Relaxed surfaces of RuZnBe2 (P4/mmm)

Miller indices refer to the conventional cell with roughly a = 3.8 Å, c = 3.0 Å. A slab's termination, or an adsorbate's site, needn't be the most stable one. Unless it was free, the lattice is the bulk crystal's, which may come from another functional.

A (111) slab (14 Be, 7 Ru and 7 Zn atoms), relaxed in r2SCAN:
28
Lattice="4.8075 0 0 1.8863 4.422 0 0 0 26.3561" pbc="T T F"
Zn 1.56 1.031 6.984
Be 4 1.125 7.157
Be 2.604 3.238 7.157
Ru 4.935 3.26 7.4
Ru 2.908 1.921 9.192
Be 5.34 1.965 9.216
Be 3.902 4.14 9.216
Zn 6.353 4.197 9.191
Ru 1.05 0.693 11.191
Be 3.443 0.68 11.169
Be 1.976 2.9 11.169
Zn 4.364 2.883 11.206
Zn 2.496 1.649 13.178
Be 4.899 1.649 13.178
Be 3.439 3.86 13.178
Ru 5.843 3.86 13.178
Zn 0.627 0.414 15.15
Be 3.015 0.398 15.187
Be 1.549 2.617 15.187
Ru 3.942 2.604 15.165
Be 4.459 1.333 17.14
Be 2.975 3.579 17.14
Ru 2.083 1.376 17.164
Zn 5.332 3.522 17.166
Ru 0.057 0.037 18.956
Be 2.387 0.06 19.199
Be 0.992 2.173 19.199
Zn 3.431 2.267 19.372

A (110) slab (24 Be, 12 Ru and 12 Zn atoms), relaxed in r2SCAN:
48
Lattice="5.2998 0 0 0 6.0227 0 0 0 30.3195" pbc="T T F"
Be 1.151 4.517 7.51
Be 4.149 4.517 7.51
Zn 2.65 0.147 8.266
Zn 2.65 2.864 8.266
Ru 0 3.02 8.688
Ru 0 6.014 8.688
Be 1.403 1.506 9.842
Be 3.897 1.506 9.842
Be 1.366 4.517 9.831
Be 3.934 4.517 9.831
Zn 0 0.003 11.211
Zn 0 3.008 11.211
Ru 2.65 3.017 11.166
Ru 2.65 6.018 11.166
Be 1.34 1.506 12.516
Be 3.96 1.506 12.516
Be 1.341 4.517 12.518
Be 3.959 4.517 12.518
Zn 2.65 0.003 13.83
Ru 0 3.012 13.839
Zn 2.65 3.008 13.83
Ru 0 6.022 13.839
Be 1.326 1.506 15.161
Be 3.974 1.506 15.161
Be 1.324 4.517 15.158
Be 3.976 4.517 15.158
Ru 2.65 0.001 16.48
Zn 0 3.015 16.49
Ru 2.65 3.011 16.48
Zn 0 6.019 16.49
Be 1.309 1.506 17.802
Be 3.991 1.506 17.802
Be 1.31 4.517 17.803
Be 3.989 4.517 17.803
Zn 2.65 3.014 19.109
Zn 2.65 6.02 19.109
Ru 0 0.005 19.154
Ru 0 3.006 19.154
Be 1.284 1.506 20.489
Be 4.016 1.506 20.489
Be 1.247 4.517 20.478
Be 4.053 4.517 20.478
Ru 2.65 0.008 21.632
Ru 2.65 3.003 21.632
Zn 0 3.158 22.054
Zn 0 5.876 22.054
Be 1.499 1.506 22.809
Be 3.801 1.506 22.809

A (100) slab (8 Be, 4 Ru and 4 Zn atoms), relaxed in r2SCAN with the first 8 atoms held:
16
Lattice="3.0114 0 0 0 3.7475 0 0 0 27.5364" pbc="T T F"
Ru 0 0 10.958
Be 1.506 1.874 10.958
Be 1.506 0 12.831
Zn 0 1.874 12.831
Ru 0 0 14.705
Be 1.506 1.874 14.705
Be 1.506 0 16.579
Zn 0 1.874 16.579
Be 1.506 1.874 7.107
Ru 0 0 7.334
Be 1.506 0 9.063
Zn 0 1.874 9.063
Ru 0 0 18.378
Be 1.506 1.874 18.611
Be 1.506 0 20.142
Zn 0 1.874 20.499

A (001) slab (10 Be, 5 Ru and 5 Zn atoms), relaxed in r2SCAN with the first 8 atoms held:
20
Lattice="3.7475 0 0 0 3.7475 0 0 0 27.9712" pbc="T T F"
Ru 0 0 11.727
Zn 1.874 1.874 11.727
Be 1.874 0 13.233
Be 0 1.874 13.233
Ru 0 0 14.738
Zn 1.874 1.874 14.738
Be 1.874 0 16.244
Be 0 1.874 16.244
Be 1.874 0 7.475
Be 0 1.874 7.475
Ru 0 0 8.705
Zn 1.874 1.874 8.78
Be 1.874 0 10.249
Be 0 1.874 10.249
Zn 1.874 1.874 17.75
Ru 0 0 17.752
Be 1.874 0 19.347
Be 0 1.874 19.347
Ru 0 0 20.663
Zn 1.874 1.874 21.024
